Relaxed point defects in Pr2SiO4Te (Pbcm)

Each is one defect in a periodic cell, named by the atoms that it adds and removes. Nearby atoms may have rearranged, and its site needn't be the most stable one. Unless it was free, the lattice is the bulk crystal's, which may come from another functional.

One interstitial Pr atom (O32Pr17Si8Te8, charge +4, atomic moments summing to 0.6 μB), loosely relaxed in r2SCAN:
65
Lattice="6.3732 -7.2942 0 -6.3732 -7.2942 0 0 0 -11.302" pbc="T T T"
Si 0.737 -5.445 -11.243
Si -0.794 -8.986 -11.124
O -1.822 -7.69 -11.022
O -4.554 -6.626 -10.952
O -1.695 -10.319 -10.924
O 1.76 -6.675 -10.91
O -1.728 -3.018 -10.924
O 0.233 -1.562 -10.087
O -0.236 -12.623 -10.048
O 0.271 -8.896 -9.866
O -0.267 -5.377 -9.911
Pr -0.469 -10.771 -8.476
Te -3.605 -9.485 -8.478
Te 3.837 -8.12 -8.48
Pr -5.738 -7.029 -8.478
Pr -1.948 -7.033 -8.477
Pr 1.087 -7.049 -8.479
Te 3.277 -5.005 -8.477
Te -3.586 -4.46 -8.475
Pr -0.569 -3.328 -8.478
O 0.27 -8.893 -7.089
O -0.267 -5.379 -7.046
O -0.236 -12.625 -6.907
O 0.231 -1.562 -6.869
O -1.69 -10.323 -6.033
O 1.76 -6.676 -6.045
O -4.554 -6.629 -6
O -1.728 -3.02 -6.029
O -1.823 -7.693 -5.929
Si -0.794 -8.987 -5.83
Si 0.736 -5.446 -5.713
Si 0.772 -12.725 -5.624
Si -0.783 -1.762 -5.605
Pr 2.429 -8.944 -5.513
Pr -3.998 -8.962 -5.44
Pr 3.959 -5.307 -5.428
Pr -2.486 -5.199 -5.385
O 1.667 -4.149 -5.361
O 1.651 -11.392 -5.227
O 4.621 -7.806 -5.194
O 0.148 -8.998 -4.475
O -0.278 -5.607 -4.41
O -0.224 -12.89 -4.311
O 0.228 -1.945 -4.303
Pr 0.656 -11.161 -2.827
Te -2.551 -10.344 -2.828
Pr -0.619 -7.492 -2.828
Pr 5.631 -7.548 -2.827
Te -3.729 -6.756 -2.825
Te 2.536 -6.701 -2.828
Pr 0.689 -3.921 -2.827
Te -2.605 -3.05 -2.83
O 0.229 -1.945 -1.35
O -0.223 -12.889 -1.341
O 0.146 -8.995 -1.178
O -0.278 -5.605 -1.245
O 4.622 -7.806 -0.462
O 1.652 -11.39 -0.426
Pr -2.483 -5.197 -0.268
O 1.667 -4.148 -0.294
Pr -3.997 -8.96 -0.213
Pr 3.961 -5.305 -0.224
Pr 2.427 -8.942 -0.145
Si 0.774 -12.723 -0.029
Si -0.782 -1.761 -0.049

One interstitial Pr atom (O32Pr17Si8Te8, charge +2, atomic moments summing to 0.6 μB), loosely relaxed in r2SCAN:
65
Lattice="6.3732 -7.2942 0 -6.3732 -7.2942 0 0 0 -11.302" pbc="T T T"
Si -0.794 -9.001 -11.21
O -4.643 -6.615 -10.956
O -1.777 -3.002 -11.004
O -1.731 -10.294 -10.93
O 1.729 -6.679 -10.935
O -0.262 -5.22 -10.073
O 0.256 -1.627 -10.097
O -0.293 -12.562 -10.024
O 0.186 -8.832 -9.888
Pr -1.656 -6.748 -8.902
Te 3.925 -8.246 -8.469
Pr -5.768 -6.979 -8.474
Te 2.921 -4.766 -8.486
Pr -0.646 -10.702 -8.444
Te -3.444 -8.947 -8.428
Pr 1.245 -7.181 -8.385
Te -3.622 -4.418 -8.436
Pr -0.442 -3.347 -8.435
O -0.282 -5.439 -7.021
O -0.279 -12.597 -6.903
O 0.339 -9.009 -6.927
O 0.28 -1.611 -6.845
O -1.708 -10.342 -6.015
O -4.63 -6.661 -5.978
O 1.75 -6.721 -5.986
O -1.662 -3.089 -5.966
Si -0.736 -9.082 -5.678
Si 0.725 -5.476 -5.694
Si 0.734 -12.732 -5.613
Si -0.746 -1.797 -5.591
Pr 2.473 -9.06 -5.52
Pr 3.917 -5.364 -5.53
Pr -2.49 -5.307 -5.461
Pr -3.951 -8.966 -5.419
O -1.701 -7.784 -5.411
O 1.653 -4.174 -5.344
O 1.665 -11.449 -5.203
O 4.643 -7.843 -5.211
O -0.284 -5.594 -4.388
O -0.286 -12.881 -4.32
O 0.249 -9.189 -4.345
O 0.259 -1.93 -4.28
Pr -0.689 -7.524 -2.885
Pr 0.706 -3.914 -2.852
Pr 0.647 -11.168 -2.821
Te -2.563 -10.355 -2.811
Pr 5.617 -7.534 -2.821
Te -3.799 -6.741 -2.817
Te 2.536 -6.713 -2.83
Te -2.612 -3.071 -2.842
O 0.227 -1.933 -1.354
O -0.286 -12.86 -1.314
O -0.271 -5.607 -1.338
O 0.185 -9.072 -1.228
O 1.615 -11.374 -0.419
O 4.642 -7.788 -0.437
O 1.696 -4.159 -0.423
Pr -2.524 -5.183 -0.307
Pr -3.996 -8.949 -0.193
Pr 2.443 -8.948 -0.152
Pr 3.923 -5.323 -0.135
Si 0.718 -12.688 -0.01
O -1.78 -7.681 -0.007
Si 0.752 -5.435 -0.043
Si -0.782 -1.77 -0.05

One interstitial Si atom (O32Pr16Si9Te8, charge +4), loosely relaxed in r2SCAN:
65
Lattice="6.3732 -7.2942 0 -6.3732 -7.2942 0 0 0 -11.302" pbc="T T T"
Si 0.718 -12.727 -11.298
Si 0.65 -5.511 -11.24
O -1.729 -10.368 -10.915
O -4.617 -6.636 -10.898
O -1.62 -3.075 -10.896
O 1.636 -6.732 -10.845
O 0.337 -1.549 -10.075
O -0.257 -12.577 -9.976
O 0.333 -9.055 -10.019
O -0.482 -5.543 -9.798
Pr -0.745 -10.711 -8.479
Te -2.601 -8.132 -8.477
Te 3.943 -7.883 -8.478
Pr 1.071 -7.292 -8.478
Pr -5.638 -6.935 -8.478
Si -1.549 -5.892 -8.478
Te -3.448 -4.353 -8.479
Te 2.578 -4.193 -8.48
Pr -0.494 -3.086 -8.477
O -0.483 -5.545 -7.161
O -0.257 -12.576 -6.98
O 0.332 -9.054 -6.937
O 0.338 -1.549 -6.88
O 1.636 -6.732 -6.108
O -4.617 -6.637 -6.056
O -1.618 -3.077 -6.059
O -1.732 -10.367 -6.039
Si 0.718 -12.727 -5.658
Si -0.73 -9.133 -5.654
Si 0.652 -5.51 -5.712
Pr 3.88 -5.398 -5.607
Si -0.711 -1.791 -5.613
Pr -3.913 -9.036 -5.51
Pr 2.467 -9.038 -5.479
O 1.555 -4.206 -5.4
O 1.668 -11.45 -5.261
O -1.703 -7.866 -5.281
Pr -2.569 -5.344 -5.343
O 4.649 -7.864 -5.213
O -0.316 -12.896 -4.387
O -0.356 -5.628 -4.437
O 0.264 -9.265 -4.337
O 0.291 -1.95 -4.313
Pr 0.636 -11.235 -2.827
Te -2.623 -10.467 -2.826
Pr -0.745 -7.634 -2.827
Pr 5.627 -7.557 -2.827
Te -3.878 -6.81 -2.826
Te 2.496 -6.759 -2.828
Pr 0.659 -3.945 -2.824
Te -2.577 -3.136 -2.827
O -0.316 -12.895 -1.266
O 0.264 -9.264 -1.316
O 0.291 -1.947 -1.339
O -0.356 -5.63 -1.217
O 1.669 -11.45 -0.395
O -1.702 -7.866 -0.373
O 4.649 -7.862 -0.441
Pr -2.566 -5.342 -0.31
O 1.552 -4.206 -0.257
Pr 2.465 -9.036 -0.178
Pr -3.914 -9.035 -0.141
Si -0.73 -9.133 0
Pr 3.88 -5.399 -0.047
Si -0.712 -1.79 -0.04

One interstitial Si atom (O32Pr16Si9Te8, charge +3, atomic moments summing to 0.6 μB), loosely relaxed in r2SCAN:
65
Lattice="6.3732 -7.2942 0 -6.3732 -7.2942 0 0 0 -11.302" pbc="T T T"
Si 0.683 -5.538 -11.26
O -1.724 -10.357 -10.902
O -4.625 -6.651 -10.906
O 1.699 -6.747 -10.875
O -1.635 -3.079 -10.898
O 0.325 -1.562 -10.077
O -0.289 -12.597 -10.005
O 0.319 -9.004 -10.024
O -0.393 -5.572 -9.861
Te 2.636 -11.469 -8.478
Pr -0.72 -10.694 -8.479
Te -2.568 -8.004 -8.478
Te 3.95 -7.798 -8.478
Pr 1.067 -7.25 -8.477
Pr -5.629 -6.926 -8.478
Si -1.517 -5.745 -8.475
Te 2.541 -4.144 -8.479
Pr -0.646 -3.057 -8.478
O -0.387 -5.575 -7.094
O -0.288 -12.595 -6.951
O 0.318 -9.004 -6.932
O 0.325 -1.561 -6.879
O -1.725 -10.357 -6.052
O 1.703 -6.747 -6.077
O -1.634 -3.081 -6.058
O -4.624 -6.652 -6.048
Si -0.736 -9.119 -5.654
Si 0.686 -5.539 -5.694
Si 0.711 -12.745 -5.648
Pr 3.888 -5.419 -5.628
Si -0.711 -1.803 -5.61
Pr -3.918 -9.071 -5.546
Pr 2.468 -9.074 -5.52
Pr -2.558 -5.363 -5.386
O 1.591 -4.236 -5.352
O -1.719 -7.866 -5.268
O 1.66 -11.474 -5.229
O 4.646 -7.882 -5.206
O -0.318 -12.918 -4.371
O -0.338 -5.65 -4.42
O 0.267 -9.263 -4.347
O 0.294 -1.971 -4.316
Pr 0.644 -11.238 -2.827
Te -2.607 -10.443 -2.826
Pr -0.744 -7.636 -2.827
Pr 5.626 -7.579 -2.827
Te -3.856 -6.791 -2.825
Te 2.508 -6.766 -2.826
Pr 0.681 -3.966 -2.826
Te -2.582 -3.157 -2.826
O -0.318 -12.916 -1.283
O 0.267 -9.261 -1.307
O 0.294 -1.969 -1.338
O -0.339 -5.649 -1.232
O 1.66 -11.474 -0.427
O -1.719 -7.866 -0.387
O 4.647 -7.881 -0.45
Pr -2.557 -5.361 -0.268
O 1.589 -4.236 -0.303
Pr -3.919 -9.07 -0.107
Pr 2.467 -9.072 -0.137
Si 0.71 -12.745 -0.006
Si -0.736 -9.119 0.001
Pr 3.889 -5.419 -0.025
Si -0.711 -1.802 -0.044

O in place of one Pr atom (O33Pr15Si8Te8, charge +1), loosely relaxed in r2SCAN:
64
Lattice="6.3732 -7.2942 0 -6.3732 -7.2942 0 0 0 -11.302" pbc="T T T"
Si 0.607 -12.772 -11.294
Pr 2.516 -9.238 -11.287
Pr -3.86 -9.047 -11.301
O -5.084 -6.904 -10.988
O -1.648 -10.43 -10.864
O 1.755 -6.726 -10.91
O -1.713 -3.005 -10.896
O -0.427 -12.65 -9.963
O 0.284 -8.993 -9.961
O -0.122 -5.304 -9.951
O 0.322 -1.792 -10.022
Pr -5.937 -7.14 -8.624
Te -3.49 -4.95 -8.644
Pr -0.697 -3.466 -8.617
Pr -0.63 -10.736 -8.483
Te 3.68 -8.142 -8.453
Te -2.748 -7.601 -8.548
Pr 0.767 -6.989 -8.542
Te 2.663 -4.033 -8.443
O 0.27 -8.932 -6.963
O -0.249 -5.333 -6.958
O 0.267 -1.688 -6.957
O -0.198 -12.72 -6.896
O -1.671 -10.352 -6.084
O 1.776 -6.686 -6.092
O -1.746 -3.085 -6.021
Pr -3.938 -9.159 -5.745
Si -0.741 -9.072 -5.656
Si 0.775 -5.464 -5.67
Si -0.741 -1.846 -5.661
Si 0.801 -12.791 -5.573
Pr 2.437 -9.05 -5.571
O -4.555 -6.771 -5.629
Pr -2.385 -5.457 -5.644
Pr 3.952 -5.452 -5.629
O 1.756 -11.491 -5.32
O 4.687 -7.865 -5.253
O -1.753 -7.844 -5.277
O 1.757 -4.227 -5.252
O 0.273 -9.216 -4.365
O -0.237 -5.612 -4.377
O 0.277 -1.987 -4.361
O -0.257 -12.87 -4.293
Te 3.649 -10.34 -2.856
Te -2.677 -10.133 -2.875
Te 2.66 -6.819 -2.879
Pr 5.696 -7.531 -2.809
Pr 0.769 -3.942 -2.797
Pr 0.493 -11.104 -2.721
Pr -0.638 -7.518 -2.715
Te -3.308 -5.755 -2.291
O -0.08 -5.656 -1.405
O -0.411 -12.887 -1.329
O 0.37 -9.195 -1.283
O 0.307 -1.958 -1.341
O -1.709 -8.048 -0.5
O -2.83 -5.72 -0.535
O 4.706 -7.852 -0.423
O 1.755 -4.215 -0.4
O 1.335 -11.367 -0.29
Si -0.688 -9.175 0.001
Si 0.737 -5.474 -0.016
Pr 3.846 -5.476 -0.007
Si -0.706 -1.827 -0.027

O in place of one Pr atom (O33Pr15Si8Te8, charge +3), loosely relaxed in r2SCAN:
64
Lattice="6.3732 -7.2942 0 -6.3732 -7.2942 0 0 0 -11.302" pbc="T T T"
Pr -3.923 -9.189 -11.259
Si -0.761 -9.134 -11.278
O -5.015 -6.872 -11.116
O -1.675 -10.426 -10.851
O 1.736 -6.71 -10.893
O -1.82 -2.922 -10.857
O -0.439 -12.694 -9.967
O 0.239 -8.94 -9.968
O 0.289 -1.759 -10.041
O -0.118 -5.264 -9.927
Te -3.262 -5.138 -9.533
Pr -5.924 -7.15 -8.615
Pr -0.666 -3.416 -8.578
Pr -0.661 -10.705 -8.493
Te -2.681 -7.574 -8.503
Pr 0.772 -6.979 -8.509
Te 3.679 -8.098 -8.448
Te 2.643 -4.034 -8.436
O -0.155 -12.726 -6.973
O 0.254 -8.93 -6.961
O -0.258 -5.311 -6.94
O 0.274 -1.669 -6.938
O -1.688 -10.367 -6.094
O 1.765 -6.693 -6.084
O -1.759 -3.08 -6.038
Si 0.851 -12.767 -5.654
O 1.862 -11.482 -5.654
Pr -3.95 -9.179 -5.699
Si -0.748 -9.099 -5.653
O -4.512 -6.757 -5.653
Pr -2.352 -5.472 -5.656
Si 0.774 -5.471 -5.654
Pr 3.961 -5.473 -5.65
Si -0.747 -1.844 -5.653
Pr 2.425 -9.055 -5.616
O -1.76 -7.864 -5.266
O 4.686 -7.87 -5.214
O 1.763 -4.247 -5.223
O 0.274 -9.274 -4.369
O -0.259 -5.632 -4.369
O -0.153 -12.806 -4.334
O 0.254 -2.013 -4.344
Te -2.697 -10.152 -2.86
Te 2.643 -6.912 -2.868
Pr 5.71 -7.525 -2.816
Pr 0.768 -3.968 -2.797
Te -2.686 -3.359 -2.808
Pr 0.454 -11.091 -2.692
Pr -0.663 -7.524 -2.731
Te -3.263 -5.807 -1.773
O -0.116 -5.682 -1.38
O -0.437 -12.836 -1.34
O 0.289 -9.185 -1.268
O 0.241 -1.999 -1.341
O -1.821 -8.022 -0.458
O 4.701 -7.808 -0.455
O 1.733 -4.23 -0.414
O 1.361 -11.365 -0.188
Si 0.554 -12.765 -0.002
Pr 2.451 -9.043 -0.041
O -2.519 -5.473 -0.003
Si 0.709 -5.472 -0.002
Pr 3.827 -5.471 -0.004
Si -0.76 -1.807 -0.031

O in place of one Pr atom (O33Pr15Si8Te8, charge -1), loosely relaxed in r2SCAN:
64
Lattice="6.3732 -7.2942 0 -6.3732 -7.2942 0 0 0 -11.302" pbc="T T T"
Si -0.839 -9.077 -11.286
O -1.864 -10.296 -10.969
O 1.67 -6.705 -10.95
O -4.55 -6.589 -10.985
O -1.804 -3.02 -10.988
O -0.363 -12.487 -10.135
O -0.333 -5.274 -10.055
O 0.295 -1.758 -10.138
O 0.189 -8.978 -10.011
Te 2.661 -11.199 -8.533
Pr -0.688 -10.82 -8.481
Te 3.351 -8.479 -8.488
Te 2.73 -4.612 -8.498
Pr -0.472 -3.271 -8.526
Te -2.988 -8.443 -8.406
Pr 0.331 -7.042 -8.427
O -2.03 -6.698 -8.027
O -0.345 -12.533 -6.866
O 0.188 -9.028 -6.922
O -0.208 -5.146 -6.933
O 0.275 -1.865 -6.818
O -4.589 -6.691 -5.992
O 1.652 -6.726 -6.041
O -1.831 -10.39 -5.936
O -1.865 -3.082 -5.95
Pr -2.454 -5.499 -5.823
Si 0.737 -12.789 -5.687
Si -0.825 -9.16 -5.637
Si 0.743 -5.436 -5.633
Si -0.82 -1.88 -5.621
Pr 2.374 -9.083 -5.484
Pr -4.037 -9.021 -5.484
Pr 3.945 -5.402 -5.543
O 1.676 -11.503 -5.257
O -1.749 -7.862 -5.282
O 4.615 -7.865 -5.302
O 1.722 -4.215 -5.184
O -0.325 -5.615 -4.382
O -0.26 -12.968 -4.345
O 0.194 -9.28 -4.332
O 0.162 -1.992 -4.279
Pr -0.787 -7.572 -2.852
Te -3.812 -6.742 -2.85
Pr 0.677 -11.265 -2.844
Te -2.614 -10.409 -2.793
Pr 5.59 -7.576 -2.843
Te 2.51 -6.77 -2.841
Pr 0.665 -3.937 -2.818
Te -2.642 -3.074 -2.798
O 0.19 -1.93 -1.376
O -0.262 -12.955 -1.344
O 0.161 -9.215 -1.303
O -0.319 -5.617 -1.326
O 1.635 -11.44 -0.463
O 4.619 -7.802 -0.369
O 1.64 -4.186 -0.423
O -1.757 -7.76 -0.296
Pr 2.357 -8.996 -0.192
Pr 3.919 -5.331 -0.157
Pr -4.018 -8.917 -0.131
Pr -2.501 -5.32 -0.129
Si 0.721 -12.739 -0.003
Si 0.699 -5.458 -0.02
Si -0.794 -1.794 -0.041

O in place of one Pr atom (O33Pr15Si8Te8, charge -3), loosely relaxed in r2SCAN:
64
Lattice="6.3732 -7.2942 0 -6.3732 -7.2942 0 0 0 -11.302" pbc="T T T"
Si -0.778 -9.107 -11.288
O -4.662 -6.733 -11.143
O -1.793 -3.059 -10.985
O -1.764 -10.349 -10.917
Pr -3.932 -9.071 -10.876
O 1.643 -6.728 -10.943
O -0.383 -12.537 -10.131
O -0.32 -5.268 -10.056
O 0.239 -1.815 -10.053
O 0.224 -8.969 -9.988
Te 2.543 -11.472 -8.496
Pr -0.778 -10.763 -8.484
Te 3.682 -7.897 -8.483
Te -2.848 -6.991 -8.495
Pr 0.615 -6.999 -8.485
Te 2.487 -4.377 -8.494
Pr -0.772 -3.292 -8.49
O -2.532 -9.095 -8.442
O 0.229 -8.983 -6.979
O -0.381 -12.548 -6.854
O -0.317 -5.269 -6.922
O 0.233 -1.826 -6.918
Pr -3.898 -9.069 -6.22
O -1.751 -10.374 -6.026
O 1.639 -6.734 -6.035
O -1.801 -3.068 -5.989
O -4.66 -6.739 -5.844
Si 0.689 -12.8 -5.667
Si -0.775 -9.119 -5.678
Pr 2.429 -9.104 -5.672
Si 0.707 -5.449 -5.651
Pr 3.915 -5.458 -5.63
Pr -2.523 -5.445 -5.594
Si -0.755 -1.855 -5.627
O -1.74 -7.845 -5.377
O 1.638 -11.5 -5.257
O 4.657 -7.871 -5.258
O 1.704 -4.214 -5.274
O 0.246 -9.224 -4.383
O -0.309 -12.927 -4.323
O -0.3 -5.597 -4.346
O 0.245 -1.993 -4.329
Pr 0.674 -11.235 -2.84
Te -2.582 -10.326 -2.812
Te 3.742 -10.294 -2.831
Pr -0.751 -7.557 -2.835
Pr 5.674 -7.591 -2.839
Te 2.572 -6.709 -2.834
Te -3.736 -6.619 -2.843
Pr 0.772 -3.875 -2.844
O -0.308 -12.923 -1.358
O 0.244 -9.222 -1.279
O -0.298 -5.594 -1.331
O 0.27 -1.976 -1.326
O 1.638 -11.494 -0.424
O 4.66 -7.862 -0.417
O 1.697 -4.209 -0.402
O -1.739 -7.833 -0.307
Pr -2.52 -5.43 -0.096
Pr 3.918 -5.442 -0.055
Si 0.688 -12.792 -0.014
Pr 2.426 -9.097 0.001
Si 0.705 -5.447 -0.023
Si -0.753 -1.842 -0.04

O in place of one Pr atom (O33Pr15Si8Te8, charge -5), loosely relaxed in r2SCAN:
64
Lattice="6.3732 -7.2942 0 -6.3732 -7.2942 0 0 0 -11.302" pbc="T T T"
Pr 2.642 -9.47 -11.186
O -1.575 -10.391 -10.859
O 1.704 -6.752 -10.898
O -1.51 -2.801 -10.746
O -4.347 -6.415 -10.444
O -0.307 -12.737 -10.039
O 0.4 -9.013 -9.992
O -0.132 -5.257 -9.942
O 0.46 -1.561 -9.942
Pr 0.776 -6.972 -8.551
Pr -0.632 -3.314 -8.624
Pr -0.65 -10.671 -8.521
Pr -5.521 -6.917 -8.471
Te -2.499 -7.925 -8.373
Te 3.879 -7.778 -8.425
Te 2.663 -4.236 -8.437
Te 2.582 -11.307 -8.339
O -0.256 -5.307 -6.954
O -0.253 -12.574 -6.926
O 0.328 -8.951 -6.93
O 0.378 -1.658 -6.932
O -4.624 -6.668 -6.057
O 1.725 -6.704 -6.067
O -1.641 -10.358 -5.989
O -1.619 -3.066 -6.037
Pr 2.517 -9.127 -5.698
Pr 3.941 -5.481 -5.675
Pr -2.414 -5.42 -5.654
Si 0.763 -5.446 -5.668
Si -0.66 -1.802 -5.66
Si 0.755 -12.734 -5.631
Pr -3.855 -9.087 -5.604
Si -0.678 -9.087 -5.633
O 4.721 -7.851 -5.316
O 1.742 -4.197 -5.288
O 1.72 -11.494 -5.221
O -1.652 -7.832 -5.247
O -0.278 -12.914 -4.372
O 0.348 -9.214 -4.353
O -0.261 -5.592 -4.384
O 0.343 -1.939 -4.363
Te -3.756 -6.703 -2.911
Te 2.655 -6.647 -2.924
Te -2.593 -3.034 -2.916
Te -2.564 -10.304 -2.823
Pr 0.771 -3.937 -2.751
Pr 0.704 -11.213 -2.741
Pr 5.723 -7.552 -2.715
Pr -0.662 -7.537 -2.72
O -0.493 -12.684 -1.373
O -0.147 -5.66 -1.367
O 0.416 -9.264 -1.3
O 0.198 -2.202 -1.347
O -5.886 -7.342 -0.607
O 1.537 -11.589 -0.493
O 4.508 -7.873 -0.454
O -1.531 -7.92 -0.433
O 1.766 -4.272 -0.414
Pr -3.835 -8.513 -0.094
Si 0.755 -12.997 -0.049
Si -0.602 -9.167 -0.002
Si 0.735 -5.482 -0.005
Pr 3.896 -5.436 -0.036
Si -0.548 -1.532 -0.009

O in place of one Pr atom (O33Pr15Si8Te8, charge +2, atomic moments summing to 0.6 μB), relaxed in r2SCAN:
64
Lattice="6.3732 -7.2942 0 -6.3732 -7.2942 0 0 0 -11.302" pbc="T T T"
Si 0.573 -12.768 -11.3
Pr -3.911 -9.151 -11.291
O -5.033 -6.881 -11.081
O -1.663 -10.431 -10.87
O 1.749 -6.72 -10.904
O -1.782 -2.931 -10.845
O -0.443 -12.692 -9.969
O 0.246 -8.947 -9.985
O 0.306 -1.757 -10.033
O -0.104 -5.276 -9.933
Te -3.343 -5.114 -9.103
Pr -5.915 -7.14 -8.604
Pr -0.676 -3.427 -8.595
Pr -0.637 -10.721 -8.508
Te -2.733 -7.71 -8.54
Pr 0.767 -6.985 -8.529
Te 3.683 -8.095 -8.447
Te 2.657 -4.014 -8.446
O 0.264 -8.934 -6.969
O -0.259 -5.325 -6.963
O -0.187 -12.711 -6.942
O 0.269 -1.676 -6.944
O -1.684 -10.36 -6.099
O 1.758 -6.689 -6.088
O -1.755 -3.08 -6.04
Pr -3.943 -9.173 -5.72
Si -0.747 -9.09 -5.663
O -4.531 -6.757 -5.701
Pr -2.382 -5.456 -5.709
Si 0.76 -5.468 -5.667
Si -0.747 -1.844 -5.656
Si 0.827 -12.773 -5.632
Pr 2.426 -9.052 -5.597
Pr 3.951 -5.457 -5.638
O 1.815 -11.48 -5.516
O -1.756 -7.853 -5.276
O 4.681 -7.871 -5.225
O 1.745 -4.238 -5.244
O 0.27 -9.257 -4.375
O -0.275 -5.614 -4.386
O 0.264 -1.998 -4.352
O -0.179 -12.851 -4.315
Te -2.682 -10.183 -2.884
Te 2.642 -6.87 -2.885
Pr 5.692 -7.535 -2.81
Pr 0.766 -3.961 -2.803
Te -2.682 -3.222 -2.824
Pr 0.491 -11.106 -2.697
Pr -0.669 -7.53 -2.747
Te -3.21 -5.743 -1.798
O -0.089 -5.687 -1.398
O -0.422 -12.86 -1.344
O 0.317 -9.184 -1.293
O 0.261 -1.987 -1.337
O -1.794 -8.045 -0.514
O 4.7 -7.817 -0.45
O 1.74 -4.226 -0.413
O 1.314 -11.344 -0.207
O -2.558 -5.501 -0.057
Si -0.74 -9.15 -0.007
Pr 2.474 -9.114 -0.023
Si 0.722 -5.477 -0.011
Pr 3.836 -5.472 -0.017
Si -0.741 -1.803 -0.023

O in place of one Pr atom (O33Pr15Si8Te8, charge -2, atomic moments summing to 0.6 μB), relaxed in r2SCAN:
64
Lattice="6.3732 -7.2942 0 -6.3732 -7.2942 0 0 0 -11.302" pbc="T T T"
Si -0.83 -9.07 -11.28
O -1.835 -10.306 -10.969
O -4.584 -6.626 -11.027
O -1.812 -3.019 -10.988
O 1.648 -6.691 -10.932
O -0.388 -12.515 -10.144
O -0.352 -5.254 -10.05
O 0.281 -1.77 -10.141
O 0.192 -8.957 -9.997
Te 2.615 -11.319 -8.55
Pr -0.652 -10.829 -8.489
Te 3.533 -8.087 -8.471
Te 2.663 -4.393 -8.509
Pr -0.605 -3.227 -8.516
Te -2.946 -8.478 -8.387
Pr 0.415 -7 -8.424
O -1.918 -6.762 -7.974
O -0.357 -12.562 -6.875
O 0.196 -9.027 -6.929
O -0.199 -5.105 -6.939
O 0.27 -1.874 -6.806
O 1.63 -6.712 -6.054
O -4.609 -6.725 -5.974
O -1.859 -3.098 -5.956
O -1.804 -10.418 -5.922
Pr -2.457 -5.545 -5.887
Si 0.726 -12.809 -5.694
Si -0.811 -9.174 -5.639
Pr 2.388 -9.142 -5.615
Pr 3.932 -5.46 -5.621
Si 0.733 -5.417 -5.635
Si -0.815 -1.897 -5.605
Pr -4.031 -9.054 -5.5
O 1.668 -11.521 -5.279
O -1.746 -7.889 -5.265
O 4.617 -7.893 -5.254
O 1.732 -4.218 -5.171
O -0.276 -12.969 -4.354
O -0.337 -5.608 -4.391
O 0.223 -9.283 -4.345
O 0.17 -2.013 -4.269
Pr 0.683 -11.259 -2.85
Pr -0.776 -7.575 -2.856
Te -3.799 -6.729 -2.861
Te -2.611 -10.391 -2.777
Te 3.705 -10.345 -2.79
Pr 5.582 -7.577 -2.843
Te 2.508 -6.74 -2.841
Pr 0.66 -3.942 -2.813
O -0.285 -12.948 -1.355
O 0.195 -1.94 -1.378
O 0.184 -9.201 -1.285
O -0.336 -5.616 -1.32
O 1.616 -11.456 -0.457
O 4.621 -7.813 -0.405
O 1.629 -4.187 -0.433
O -1.764 -7.766 -0.288
Pr 2.369 -9.031 -0.064
Pr -4.021 -8.949 -0.102
Pr 3.899 -5.36 -0.115
Pr -2.526 -5.337 -0.114
Si -0.797 -1.799 -0.051
Si 0.699 -12.758 -0.011
Si 0.678 -5.446 -0.013

O in place of one Pr atom (O33Pr15Si8Te8, charge -4, atomic moments summing to 0.7 μB), loosely relaxed in r2SCAN:
64
Lattice="6.3732 -7.2942 0 -6.3732 -7.2942 0 0 0 -11.302" pbc="T T T"
Si 0.697 -12.806 -11.295
Pr 2.421 -9.126 -11.228
O -4.646 -6.733 -11.065
O 1.649 -6.737 -10.958
O -1.803 -3.08 -10.975
O -1.766 -10.347 -10.924
Pr -3.875 -9.037 -10.627
O -0.386 -12.528 -10.129
O -0.289 -5.239 -10.079
O 0.189 -8.945 -9.996
O 0.229 -1.854 -10.045
Te 2.395 -11.168 -8.49
Pr -0.838 -10.745 -8.492
O -2.749 -9.257 -8.52
Te 3.772 -7.792 -8.487
Pr 0.596 -7.014 -8.486
Te -2.623 -6.773 -8.492
Te 2.471 -4.482 -8.484
Pr -0.843 -3.33 -8.485
O 0.185 -8.947 -6.98
O -0.29 -5.242 -6.891
O 0.226 -1.854 -6.922
O -0.392 -12.517 -6.847
Pr -3.865 -9.009 -6.421
O -1.781 -10.338 -6.063
O 1.646 -6.744 -6.013
O -1.807 -3.081 -5.998
O -4.648 -6.725 -5.922
Si 0.693 -12.8 -5.683
Si -0.792 -9.103 -5.669
Pr 2.419 -9.128 -5.747
Si 0.725 -5.45 -5.629
Pr 3.915 -5.453 -5.609
Pr -2.517 -5.427 -5.571
Si -0.757 -1.871 -5.626
O 4.653 -7.887 -5.267
O -1.751 -7.832 -5.339
O 1.728 -4.223 -5.254
O 1.643 -11.512 -5.248
O 0.248 -9.236 -4.397
O -0.285 -12.966 -4.331
O -0.287 -5.598 -4.325
O 0.212 -2.019 -4.314
Pr 0.683 -11.26 -2.836
Te -2.51 -10.399 -2.831
Te 3.712 -10.306 -2.834
Pr -0.744 -7.574 -2.835
Pr 5.657 -7.621 -2.836
Te -3.74 -6.651 -2.838
Te 2.583 -6.713 -2.833
Pr 0.825 -3.866 -2.839
O -0.282 -12.969 -1.345
O 0.257 -9.233 -1.276
O -0.283 -5.592 -1.343
O 0.227 -2.013 -1.347
O 1.644 -11.516 -0.425
O 4.658 -7.886 -0.405
O 1.729 -4.214 -0.412
O -1.746 -7.836 -0.343
Pr 3.921 -5.455 -0.062
Pr -2.515 -5.428 -0.105
Si -0.785 -9.104 -0.006
Si 0.727 -5.444 -0.039
Si -0.754 -1.869 -0.04
